Relaxed structures: amorphous SiO2/HfO2 with an oxide layer of 75% W and 25% Ti

Each slab has the added oxide between SiO2 below and HfO2 above. Learned potentials melted, quenched and relaxed it. DFT then relaxed only its middle, for up to 12 steps.

A slab (Hf24O118Si24Ti2W6), relaxed in r2SCAN:
174
Lattice="10.5 0 0 0 10.5 0 0 0 30" pbc="T T F"
O 6.931 1.698 5.054
O 6.355 4.455 5.284
O 7.755 9.486 5.278
O 8.863 3.273 5.403
O 6.727 7.056 5.553
O 9.401 7.14 5.641
Si 7.271 3.165 5.698
Si 6.895 0.259 5.856
O 0.881 2.665 5.891
Si 8.002 7.991 5.94
O 5.298 10.439 5.858
O 4.234 6.1 5.968
Si 5.842 5.8 6.099
O 1.516 6.285 6.107
O 3.029 1.208 6.476
Si 10.006 3.238 6.54
O 3.01 3.944 6.498
Si 10.464 6.344 6.647
Si 2.876 5.554 6.692
Si 2.219 2.569 6.81
O 10.113 4.796 6.986
Si 4.367 0.51 7.061
O 7.133 3.147 7.311
O 7.339 0.576 7.414
O 8.03 8.326 7.525
O 6.109 5.636 7.686
O 9.803 2.257 7.859
O 5.075 1.674 7.964
O 4.183 9.731 8.024
O 10.271 7.116 8.071
Si 6.678 1.872 8.181
O 2.779 5.827 8.292
O 1.797 2.549 8.39
O 0.672 0.094 8.586
Si 8.895 7.682 8.729
Si 0.476 1.686 8.803
Si 6.733 5.585 9.18
O 1.592 8.245 9.252
O 7.816 6.75 9.442
Si 2.549 6.952 9.481
O 7.654 4.319 9.585
Si 4.535 9.259 9.571
O 9.506 8.813 9.714
Si 0.533 9.378 9.656
O 6.964 1.928 9.778
O 3.931 7.77 9.769
O 6.077 9.149 10.133
O 5.442 5.553 10.172
O 0.121 1.938 10.31
O 3.87 0.002 10.445
Si 7.432 3.196 10.722
O 4.079 3.274 10.738
O 1.948 6.066 10.696
O 0.846 9.985 11.118
Si 4.99 4.522 11.339
W 3.849 1.565 11.476
O 8.686 2.935 11.646
Si 10.256 2.626 11.703
Si 6.605 8.904 11.689
O 6.329 3.729 11.78
O 0.581 3.998 11.78
O 10.078 6.438 11.813
Si 0.94 5.565 11.878
O 7.839 7.856 11.881
O 2.294 1.685 12.164
O 6.985 10.294 12.421
O 4.226 5.26 12.523
O 5.32 8.269 12.455
Si 9.15 7.413 12.733
O 4.904 1.412 12.809
O 10.406 1.491 12.852
O 10.055 8.761 12.986
W 0.623 10.237 12.963
O 1.724 5.726 13.274
O 2.215 9.83 13.378
Si 3.266 5.796 13.733
Si 4.959 8.095 14.033
O 3.532 7.347 14.072
Ti 6.687 0.072 14.247
O 8.88 6.778 14.169
O 5.012 9.596 14.714
O 7.292 1.711 14.797
O 6.016 7.16 14.797
O 7.759 9.373 14.87
O 0.126 10.409 14.907
O 3.56 4.873 15.012
O 3.536 1.911 15.433
Hf 7.731 7.417 15.668
O 5.754 3.497 15.856
O 8.607 3.903 15.944
O 2.613 9.771 15.993
W 3.959 3.407 16.139
W 7.51 2.701 16.382
W 0.991 10.196 16.475
O 1.951 3.983 16.781
Ti 4.45 9.854 16.76
O 6.131 0.233 16.903
O 8.638 1.375 17.095
O 7.435 6.129 17.144
O 4.362 8.128 17.278
O 0.992 1.208 17.408
O 7.916 8.591 17.409
O 0.356 8.847 17.429
O 0.266 6.051 17.662
O 4.173 3.105 17.903
O 3.819 0.351 18.075
Hf 7.689 10.406 18.07
O 6.907 3.035 18.177
W 1.294 4.647 18.283
O 10.112 3.707 18.841
O 2.661 5.785 18.772
Hf 7.38 6.967 18.867
Hf 4.143 7.253 19.065
Hf 0.563 7.414 19.147
O 5.891 8.425 19.246
Hf 0.276 1.805 19.347
O 2.001 3.137 19.284
O 5.551 5.803 19.305
O 2.362 8.393 19.286
O 9.606 0.185 19.37
Hf 3.557 1.801 19.434
O 9.185 7.939 19.502
Hf 6.357 3.908 19.855
O 1.824 0.692 20.02
O 7.992 5.362 19.97
O 7.282 0.009 20.09
O 0.436 5.717 20.263
O 4.773 2.873 20.587
O 4.198 0.165 20.716
Hf 9.496 4.368 20.864
Hf 9.111 9.425 20.867
Hf 2.474 9.545 20.919
Hf 5.804 9.479 20.948
O 7.75 3.099 21.083
O 4.106 8.069 21.111
O 0.551 8.667 21.122
O 0.172 2.629 21.164
O 7.52 8.244 21.293
O 2.339 0.95 22.776
O 9.337 0.944 22.773
O 5.842 0.951 22.776
O 2.333 6.199 22.774
O 5.84 6.201 22.771
O 9.342 6.194 22.772
O 2.34 3.475 22.965
O 5.839 3.477 22.962
O 9.339 3.47 22.968
O 2.339 8.725 22.965
O 5.839 8.727 22.963
O 9.341 8.721 22.965
Hf 0.589 2.356 23.257
Hf 4.089 2.36 23.257
Hf 7.588 2.357 23.258
Hf 0.589 7.605 23.258
Hf 4.088 7.611 23.255
Hf 7.588 7.608 23.253
Hf 2.339 4.943 24.356
Hf 5.839 4.944 24.353
Hf 9.339 4.942 24.356
Hf 2.339 10.192 24.358
Hf 5.84 10.193 24.356
Hf 9.339 10.191 24.356
O 0.587 0.982 24.728
O 4.089 0.984 24.728
O 7.59 0.984 24.732
O 0.586 6.232 24.733
O 4.087 6.235 24.724
O 7.588 6.235 24.724
O 0.59 3.791 24.783
O 4.09 3.794 24.782
O 7.586 3.794 24.783
O 0.59 9.041 24.784
O 4.09 9.043 24.784
O 7.588 9.042 24.779

A slab (Hf24O118Si24Ti2W6), relaxed in r2SCAN:
174
Lattice="10.5 0 0 0 10.5 0 0 0 31" pbc="T T F"
O 0.493 5.216 5.447
O 2.573 7.153 5.634
O 10.473 7.84 5.889
O 10.097 2.412 6.05
Si 1.056 6.641 6.072
O 5.292 7.533 6.154
O 3.752 9.564 6.187
O 7.954 8.522 6.3
Si 0.107 3.94 6.439
O 7.368 5.939 6.514
Si 3.743 7.962 6.487
O 5.491 1.182 6.653
Si 6.806 7.455 6.77
Si 9.496 8.738 6.842
O 10.063 10.273 6.777
O 2.925 1.389 6.925
Si 4.159 0.345 7.079
O 1.523 3.655 7.143
O 8.011 1.134 7.187
Si 9.605 1.288 7.158
O 6.892 3.44 7.307
O 9.396 4.462 7.376
Si 7.82 4.749 7.54
Si 6.64 1.864 7.584
O 1.114 6.364 7.664
Si 2.595 2.684 7.816
O 3.906 3.559 8.135
O 3.295 7.754 8.051
O 6.683 7.696 8.382
O 9.544 8.254 8.403
O 5.128 5.672 8.603
O 4.412 10.347 8.615
O 10.08 1.79 8.652
Si 2.109 6.927 8.796
O 6.284 1.548 9.149
O 7.615 5.301 9.058
O 2.072 2.208 9.252
Si 4.027 4.717 9.256
Si 6.416 6.373 9.266
O 2.712 5.625 9.536
Si 5.274 0.465 9.847
O 1.218 7.819 9.818
Si 0.593 2.179 9.862
Si 10.094 8.027 9.907
O 0.365 3.601 10.644
O 4.457 4.116 10.681
O 9.428 6.739 10.667
O 6.059 9.837 10.736
O 6.098 6.727 10.769
O 4.255 1.181 10.876
O 9.698 9.282 10.857
O 0.648 1.038 10.987
Si 0.819 4.029 12.169
Si 4.019 4.251 12.239
O 2.39 4.497 12.293
Si 9.255 6.426 12.265
Si 6.263 9.611 12.349
Si 6.167 6.54 12.36
Si 4.088 1.239 12.489
Si 9.394 9.383 12.459
Si 0.964 1.09 12.572
O 10.3 5.222 12.656
O 7.705 6.042 12.668
O 7.847 9.872 12.692
O 5.001 5.466 12.821
O 2.549 0.794 12.869
O 4.338 2.799 12.926
O 5.924 8.085 12.871
O 0.625 2.635 13.046
O 9.59 7.849 13.027
O 5.23 0.186 13.06
O 10.461 10.427 13.154
O 2.251 6.559 15.116
O 2.237 3.771 15.25
O 4.064 1.329 15.465
O 1.284 1.384 15.904
O 8.971 0.068 16.068
O 9.593 2.68 16.219
O 0.105 8.092 16.233
O 6.633 1.73 16.301
W 1.076 3.214 16.358
O 0.251 5.049 16.448
W 1.172 6.631 16.422
O 3.03 8.907 16.481
Ti 1.887 10.389 16.75
W 8.323 1.57 16.911
W 4.775 1.377 16.991
O 6.825 4.855 17.026
O 4.784 6.595 17.28
O 5.414 10.107 17.301
O 4.741 3.19 17.507
Ti 4.421 8.474 17.517
Hf 9.371 9.126 17.571
O 3.15 0.693 17.869
O 1.852 3.299 17.938
O 8.365 7.462 17.879
W 5.489 5.029 18.042
O 2.056 6.765 17.982
O 0.705 10.037 17.975
O 8.182 0.251 18.286
O 8.139 2.859 18.331
O 3.963 8.628 19.256
O 6.122 6.276 19.399
O 6.193 3.982 19.6
O 3.82 5.055 19.551
O 9.355 8.914 19.703
Hf 7.971 7.108 19.774
O 1.39 1.612 19.938
O 3.879 1.735 19.935
O 8.612 4.988 19.94
O 1.258 5.113 19.997
Hf 2.531 6.781 20.047
O 6.763 8.785 19.984
Hf 2.667 10.476 20.043
O 6.692 1.583 20.092
O 9.113 1.692 20.144
Hf 2.619 3.379 20.139
O 1.604 8.631 20.054
W 7.966 3.235 20.195
Hf 7.969 10.439 20.385
Hf 5.359 5.188 21.232
O 9.418 6.969 21.315
Hf 5.218 1.676 21.431
O 4.113 6.911 21.36
Hf 5.361 8.564 21.407
Hf 0.122 8.67 21.41
O 4.163 10.255 21.402
Hf 0.123 1.628 21.489
Hf 10.407 5.194 21.451
O 9.356 3.422 21.644
O 4.159 3.529 21.609
O 6.795 3.428 21.827
O 6.664 6.843 21.843
O 1.488 10.434 21.844
O 9.444 10.355 21.786
O 1.428 3.35 21.862
O 1.396 6.849 21.864
O 6.626 10.374 21.949
O 0.292 1.637 23.529
O 5.542 1.64 23.533
O 0.293 5.138 23.525
O 5.542 5.143 23.535
O 0.29 8.637 23.526
O 5.541 8.639 23.535
O 2.821 1.636 23.732
O 8.071 1.636 23.719
O 2.823 5.135 23.729
O 8.072 5.136 23.72
O 2.822 8.638 23.73
O 8.068 8.634 23.727
Hf 1.709 3.386 24.014
Hf 6.957 3.385 24.01
Hf 1.709 6.886 24.011
Hf 6.954 6.884 24.018
Hf 1.708 10.385 24.014
Hf 6.957 10.386 24.013
Hf 4.296 1.636 25.12
Hf 9.542 1.634 25.111
Hf 4.294 5.136 25.121
Hf 9.545 5.133 25.11
Hf 4.294 8.636 25.122
Hf 9.545 8.632 25.112
O 0.34 3.388 25.485
O 3.149 3.386 25.546
O 5.592 3.389 25.487
O 8.398 3.383 25.534
O 0.34 6.883 25.482
O 3.148 6.887 25.541
O 5.591 6.887 25.497
O 8.399 6.882 25.54
O 0.341 10.382 25.485
O 3.15 10.387 25.545
O 5.593 10.389 25.491
O 8.4 10.387 25.534

A slab (Hf24O118Si24Ti2W6), relaxed in r2SCAN:
174
Lattice="10.5 0 0 0 10.5 0 0 0 30" pbc="T T F"
O 1.396 0.926 5.123
O 4.021 1.155 5.165
O 2.792 8.955 5.17
O 6.609 2.054 5.319
O 0.823 3.657 5.429
Si 2.76 0.124 5.583
O 9.337 1.757 5.57
O 4.261 6.503 5.62
O 4.731 3.863 5.693
Si 0.438 2.083 5.813
Si 5.057 2.26 5.851
O 1.676 6.366 6.018
Si 2.963 7.455 6.001
O 9.622 5.495 6.23
Si 7.914 2.068 6.324
Si 0.707 5.04 6.367
Si 5.08 5.308 6.418
O 6.716 5.609 6.431
O 8.079 3.522 7.028
Si 8.201 5.135 7
O 2.84 0.066 7.203
O 0.707 1.94 7.395
O 7.493 1.018 7.514
O 5.08 1.998 7.464
O 3.342 8.028 7.478
O 5.368 9.921 7.777
O 1.086 4.467 7.879
O 4.499 5.243 7.948
Si 3.788 9.513 7.971
Si 6.01 0.874 8.193
O 8.447 5.785 8.457
Si 0.792 3.009 8.598
O 9.858 3.292 9.343
Si 4.954 4.793 9.48
O 3.359 9.554 9.486
O 6.228 3.775 9.727
O 5.964 0.783 9.774
O 1.812 2.675 9.761
Si 9.008 6.58 9.755
O 0.123 6.943 9.788
O 8.217 7.998 10.066
O 3.878 3.875 10.227
O 5.121 6.062 10.536
O 10.057 1.147 10.633
Si 9.556 2.685 10.807
Si 2.416 3.741 10.836
O 1.779 5.22 10.851
Si 2.987 9.318 11.005
O 8.749 5.632 11.06
Si 1.152 6.696 11.059
O 8.024 2.694 11.23
O 2.391 7.785 11.204
Si 5.731 0.304 11.313
Si 6.497 3.16 11.26
O 1.726 10.245 11.36
Si 8.218 8.768 11.525
Si 0.212 0.13 11.679
O 4.374 9.928 11.702
O 7.014 9.85 11.674
O 9.688 9.42 11.769
O 5.726 1.837 11.923
O 10.411 3.327 12.03
Si 5.266 5.726 12.14
O 2.397 2.968 12.25
O 6.238 4.428 12.257
O 0.223 6.666 12.408
Si 9.129 6.259 12.538
O 8.232 7.619 12.671
O 3.909 5.203 12.916
O 5.634 7.066 12.988
O 0.372 0.927 13.108
W 0.976 2.623 13.502
O 8.725 5.272 13.718
O 1.632 4.684 14.104
O 3.394 7.283 14.347
Si 5.058 7.472 14.477
O 2.268 2.044 14.631
W 3.134 5.414 14.625
O 10.157 2.953 14.693
O 5.587 8.845 15.075
O 4.012 3.901 15.344
O 6.854 3.429 15.425
Hf 8.699 4.22 15.365
O 5.213 6.103 15.403
O 3.431 10.286 15.541
O 7.859 10.242 15.649
O 1.305 8.903 15.872
O 10.224 5.42 16.023
Hf 3.629 1.949 16.133
O 9.224 7.881 16.125
O 5.412 0.928 16.18
O 2.457 5.876 16.44
Hf 5.749 4.494 16.544
W 6.451 9.944 16.536
O 10.025 0.376 16.641
W 10.266 9.124 16.843
O 7.585 5.397 16.877
O 1.58 3.409 17.015
W 2.768 9.635 17.015
O 3.68 7.992 17.095
O 2.156 1.004 17.228
O 9.181 3.002 17.193
Ti 0.898 5.073 17.219
O 6.66 8.186 17.281
O 4.621 3.008 17.644
Hf 0.366 1.944 17.662
Hf 8.15 7.074 17.819
O 1.231 9.082 18.22
O 6.918 0.018 18.299
O 4.643 5.452 18.353
W 3.366 6.686 18.383
O 9.388 8.731 18.493
O 3.802 10.142 18.49
O 9.725 5.62 18.597
O 1.811 5.825 18.876
Hf 8.614 3.641 18.987
O 6.695 4.134 19.146
O 0.382 0.897 19.425
O 0.194 3.336 19.351
Hf 4.7 3.356 19.622
O 7.273 6.85 19.67
O 3.671 7.608 19.781
O 8.318 2.005 19.99
O 2.933 2.148 20.106
Hf 0.151 9.378 20.136
O 5.461 1.69 20.218
Hf 7.187 0.402 20.261
Hf 3.839 0.23 20.425
Hf 0.283 5.627 20.407
O 0.526 7.508 20.451
Ti 6.979 5.484 20.677
Hf 1.064 2.25 20.797
O 8.806 4.767 20.906
O 8.841 9.808 20.95
O 5.295 4.722 21.029
O 5.493 9.804 20.994
O 1.959 10.047 20.984
O 1.671 4.267 21.073
O 0.147 0.649 22.635
O 3.657 0.649 22.637
O 7.146 0.65 22.638
O 0.151 5.901 22.635
O 3.655 5.898 22.636
O 7.149 5.9 22.636
O 0.151 3.37 22.824
O 3.653 3.369 22.826
O 7.155 3.37 22.828
O 0.147 8.621 22.838
O 3.65 8.62 22.835
O 7.145 8.619 22.837
Hf 1.903 4.484 23.113
Hf 5.403 4.486 23.113
Hf 8.902 4.484 23.114
Hf 1.899 9.732 23.119
Hf 5.398 9.736 23.124
Hf 8.895 9.733 23.121
Hf 0.149 1.897 24.218
Hf 3.651 1.897 24.22
Hf 7.151 1.898 24.222
Hf 0.147 7.143 24.224
Hf 3.649 7.144 24.224
Hf 7.145 7.144 24.225
O 1.899 0.598 24.591
O 5.399 0.602 24.6
O 8.896 0.598 24.594
O 1.9 3.04 24.637
O 5.402 3.044 24.639
O 8.903 3.042 24.644
O 1.899 5.844 24.591
O 5.4 5.847 24.595
O 8.899 5.846 24.593
O 1.899 8.287 24.647
O 8.895 8.288 24.649
O 5.396 8.291 24.653

A slab (Hf24O118Si24Ti2W6), relaxed in r2SCAN:
174
Lattice="10.5 0 0 0 10.5 0 0 0 30" pbc="T T F"
O 1.267 0.123 5.099
O 0.49 7.967 5.204
O 6.557 0.323 5.294
O 2.345 2.781 5.271
O 9.202 10.196 5.34
O 3.813 0.568 5.411
O 9.549 5.747 5.592
Si 2.338 1.19 5.729
O 5.148 8.707 5.7
Si 0.176 9.542 5.672
O 1.743 5.409 5.757
O 7.135 4.186 5.918
O 4.388 4.452 5.985
Si 0.481 6.482 5.99
O 7.004 6.656 6.013
Si 5.132 10.328 5.957
Si 2.765 4.144 6.127
Si 7.849 10.387 6.225
Si 8.097 5.47 6.293
Si 6.256 7.944 6.632
Si 5.749 4.013 6.808
O 7.51 8.94 6.896
O 1.971 1.234 7.313
O 0.181 9.492 7.286
O 5.652 2.505 7.362
O 7.8 0.941 7.486
O 5.297 0.058 7.582
O 0.517 6.892 7.564
O 2.685 3.723 7.697
O 8.501 5.274 7.868
O 5.387 7.601 7.962
Si 6.307 1.23 8.134
O 5.978 4.854 8.198
Si 2.272 2.344 8.442
Si 0.326 8.301 8.354
O 9.278 7.884 8.875
Si 8.947 6.326 9.143
O 1.02 2.745 9.403
O 3.445 1.882 9.469
Si 6.944 4.631 9.486
Si 4.877 7.515 9.51
O 3.533 8.381 9.568
O 1.098 8.853 9.598
O 6.287 1.156 9.706
O 8.09 3.491 9.762
O 7.551 6.072 9.945
O 10.195 5.739 9.975
O 4.364 6.038 10.012
O 5.927 4.097 10.647
Si 2.289 8.393 10.599
O 5.861 8.006 10.68
Si 0.809 2.925 11.009
Si 3.464 2.207 11.065
Si 4.646 4.949 11.144
O 1.873 6.889 11.101
Si 6.182 1.016 11.311
O 9.836 2.427 11.342
Si 8.361 3.034 11.315
O 3.526 3.814 11.319
Si 0.577 5.929 11.341
O 1.013 4.396 11.632
O 1.944 1.863 11.653
O 2.511 9.518 11.699
O 4.675 1.437 11.751
O 7.376 1.917 11.861
O 6.503 10.105 11.923
O 8.086 7.981 12.014
Si 6.571 8.516 12.041
O 8.132 4.277 12.397
O 10.182 6.535 12.521
O 5.188 5.53 12.587
O 10.403 9.166 12.571
Ti 1.244 10.391 12.794
Si 9.433 7.922 12.938
W 6.596 4.586 13.436
O 5.894 8.162 13.472
O 0.099 1.28 13.579
O 5.924 3.074 13.739
O 1.931 10.319 14.361
O 8.978 7.921 14.464
O 3.553 7.524 14.625
O 2.095 2.455 14.932
O 2.012 5.251 14.912
O 7.005 5.244 15
W 5 8.229 15.169
W 0.624 1.115 15.316
W 2.805 3.962 15.685
O 10.247 10.118 15.75
O 4.602 4.333 15.823
O 6.753 9.466 15.803
O 4.367 9.672 16.007
O 9.829 2.233 16.066
Hf 8.621 8.985 16.078
O 6.802 1.752 16.165
O 5.594 7.055 16.451
O 1.699 0.794 16.918
O 4.156 1.566 16.921
Ti 8.221 2.186 17.086
Hf 5.924 5.197 17.117
Hf 5.878 0.235 17.195
O 2.275 3.929 17.357
O 8.523 7.623 17.403
O 8.311 0.236 17.514
O 7.601 3.978 17.55
W 3.011 1.021 18.178
O 4.572 5.1 18.578
O 4.067 10.127 18.616
O 6.463 1.54 18.877
O 6.83 5.938 19.009
O 6.655 9.347 19.042
O 1.6 2.196 19.105
O 9.003 2.341 19.082
O 1.357 9.735 19.063
O 1.765 5.71 19.235
O 3.956 2.282 19.267
Hf 7.984 7.645 19.274
Hf 2.925 4.105 19.393
Hf 8.267 4.322 19.516
Hf 8.18 0.438 19.577
O 9.3 6.143 19.685
O 9.348 9.023 19.909
Hf 0.36 2.323 20.639
Hf 5.416 5.848 20.587
O 4.367 7.527 20.587
W 0.592 9.533 20.599
Hf 5.422 2.133 20.671
Hf 0.521 5.764 20.658
Hf 5.337 9.262 20.698
O 9.806 0.602 20.845
O 9.806 4.032 20.793
O 4.386 4.136 20.917
O 6.966 4.014 20.96
O 1.151 7.78 21.039
O 4.46 0.481 21.092
O 1.734 3.987 21.144
O 6.921 7.586 21.107
O 1.658 0.474 21.203
O 6.998 0.596 21.179
O 0.539 2.325 22.778
O 5.786 2.331 22.784
O 0.531 5.829 22.782
O 5.783 5.825 22.769
O 0.533 9.32 22.784
O 5.786 9.321 22.777
O 3.064 2.323 22.977
O 8.312 2.328 22.972
O 3.057 5.825 22.971
O 8.31 5.828 22.981
O 3.061 9.323 22.972
O 8.311 9.328 22.985
Hf 1.948 0.574 23.263
Hf 7.199 0.578 23.268
Hf 1.947 4.074 23.261
Hf 7.196 4.078 23.262
Hf 1.943 7.574 23.266
Hf 7.198 7.576 23.262
Hf 4.532 2.325 24.366
Hf 9.783 2.327 24.361
Hf 4.534 5.824 24.354
Hf 9.781 5.826 24.369
Hf 4.532 9.322 24.359
Hf 9.784 9.326 24.371
O 0.577 0.576 24.734
O 5.825 0.574 24.735
O 0.576 4.078 24.734
O 5.826 4.081 24.734
O 0.575 7.577 24.744
O 5.825 7.571 24.73
O 3.385 0.573 24.79
O 8.637 0.583 24.796
O 3.385 4.076 24.788
O 8.634 4.075 24.791
O 3.385 7.574 24.786
O 8.633 7.577 24.796

A slab (Hf24O118Si24Ti2W6), relaxed in r2SCAN:
174
Lattice="10.5 0 0 0 10.5 0 0 0 31" pbc="T T F"
O 7.506 3.908 5.405
O 5.923 6.235 5.595
O 10.264 2.8 5.682
Si 8.931 3.667 6.191
O 4.933 3.802 6.238
Si 6.281 4.722 6.166
O 3.517 6.931 6.224
O 5.306 8.948 6.237
O 1.143 0.468 6.313
O 2.437 2.69 6.319
O 4.754 1.205 6.53
O 9.44 5.187 6.501
Si 5.055 7.336 6.46
Si 0.943 2.064 6.598
O 1.452 8.335 6.719
Si 3.985 2.627 6.867
O 1.377 5.684 7.044
Si 2.263 7.018 7.227
Si 4.836 10.209 7.195
Si 1.723 9.815 7.297
O 8.547 2.899 7.574
O 3.308 9.922 7.623
O 6.855 5.044 7.655
Si 10.419 5.594 7.722
O 5.298 7.05 8.048
O 0.447 2.175 8.167
O 3.798 2.827 8.472
O 10.167 6.987 8.499
O 5.816 10.239 8.501
Si 6.586 6.3 8.64
O 7.691 7.498 8.705
O 1.031 9.946 8.719
Si 9.658 3 8.753
O 2.628 7.058 8.807
O 10.247 4.505 8.905
Si 9.051 7.472 9.579
Si 5.658 0.599 9.89
O 5.77 2.266 9.975
Si 4.108 2.372 9.971
O 6.564 5.499 10.041
O 9.611 8.866 10.096
O 4.018 0.735 10.242
O 9.169 2.5 10.182
Si 0.61 9.482 10.214
Si 2.739 7.203 10.42
O 1.723 8.426 10.799
O 3.148 3.265 10.924
O 8.746 6.579 10.906
O 6.734 10.462 10.867
O 2.155 5.781 10.96
O 4.24 7.372 11.083
O 0.319 0.151 11.307
Si 7.525 5.587 11.359
O 0.522 3.806 11.549
Si 2.049 4.302 11.537
Si 9.51 3.182 11.626
O 8.318 4.264 11.896
O 6.415 6.112 12.418
Si 5.262 7.293 12.405
Si 6.862 10.068 12.433
O 6.18 8.616 12.523
Si 9.918 0.403 12.658
O 9.562 1.997 12.715
O 8.464 10.152 12.752
O 2.503 4.424 13.124
O 5.864 0.584 13.24
O 4.322 7.086 13.692
O 0.443 10.455 13.858
O 3.256 0.061 13.998
Si 4.654 0.883 14.276
O 4.216 2.452 14.258
Si 1.782 0.429 14.642
O 1.708 2.065 14.606
W 2.752 3.61 14.715
O 7.422 9.282 15.256
Ti 4.246 6.521 15.445
O 3.994 4.66 15.527
O 1.404 4.396 15.664
O 5.253 0.587 15.763
O 7.972 1.26 16.208
O 1.819 10.475 16.186
O 5.821 6.695 16.266
O 2.991 7.256 16.412
W 6.857 10.363 16.439
O 10.028 2.748 16.518
O 9.546 5.574 17.097
W 0.192 4.28 17.233
O 2.549 2.319 17.414
O 5.715 9.044 17.404
O 7.934 7.74 17.648
W 2.144 0.711 17.919
O 0.582 7.841 17.921
Hf 9.052 1.61 18.013
W 6.124 7.381 18.015
O 1.545 5.174 18.215
O 3.6 10.139 18.204
O 7.746 10.398 18.187
O 0.377 0.638 18.306
O 7.536 2.967 18.383
Hf 2.392 7.103 18.378
O 6.992 5.611 18.515
O 4.475 6.702 18.611
Ti 9.493 7.405 18.55
O 10.227 3.481 18.873
O 4.875 3.643 19.105
W 6.565 4.087 19.406
O 6.271 8.178 19.817
O 2.504 8.494 19.887
O 9.177 8.627 19.919
O 2.537 0.889 20.016
O 9.642 6.208 19.991
O 8.907 1.053 20.056
O 5.782 0.416 20.292
O 2.317 6.07 20.302
Hf 3.957 9.887 20.276
Hf 7.633 9.914 20.307
Hf 0.521 4.773 20.445
O 2.115 3.548 20.718
Hf 3.873 4.748 20.731
O 5.809 5.44 20.69
O 7.031 3.158 20.982
O 9.874 3.644 21.53
O 4.234 8.467 21.732
Hf 5.797 1.787 21.829
Hf 2.427 1.901 21.77
Hf 9.364 1.86 21.822
Hf 6.031 7.203 21.779
Hf 9.384 7.428 21.769
Hf 2.275 7.506 21.802
O 4.263 3.123 21.863
O 7.597 8.628 21.922
O 0.577 8.474 21.995
O 4.011 0.611 22.193
O 0.631 1.035 22.235
O 0.613 5.937 22.219
O 7.582 0.785 22.269
O 3.986 5.981 22.304
O 7.707 6.132 22.311
O 2.35 1.918 23.932
O 5.851 1.922 23.932
O 9.351 1.917 23.933
O 2.349 7.165 23.916
O 5.846 7.169 23.915
O 9.352 7.166 23.919
O 2.35 4.636 24.116
O 5.851 4.641 24.119
O 9.354 4.636 24.114
O 2.349 9.891 24.123
O 5.851 9.894 24.126
O 9.349 9.89 24.123
Hf 0.6 0.505 24.415
Hf 4.1 0.505 24.414
Hf 7.601 0.506 24.416
Hf 0.602 5.753 24.398
Hf 4.1 5.752 24.397
Hf 7.603 5.752 24.395
Hf 2.35 3.168 25.514
Hf 5.852 3.17 25.514
Hf 9.352 3.17 25.513
Hf 2.349 8.412 25.505
Hf 5.849 8.412 25.505
Hf 9.35 8.414 25.506
O 0.603 1.871 25.89
O 4.101 1.87 25.889
O 7.601 1.873 25.891
O 0.6 4.315 25.932
O 4.099 4.313 25.93
O 7.603 4.315 25.929
O 0.603 7.116 25.875
O 4.098 7.115 25.873
O 7.598 7.118 25.869
O 0.598 9.558 25.936
O 4.098 9.556 25.934
O 7.601 9.558 25.938
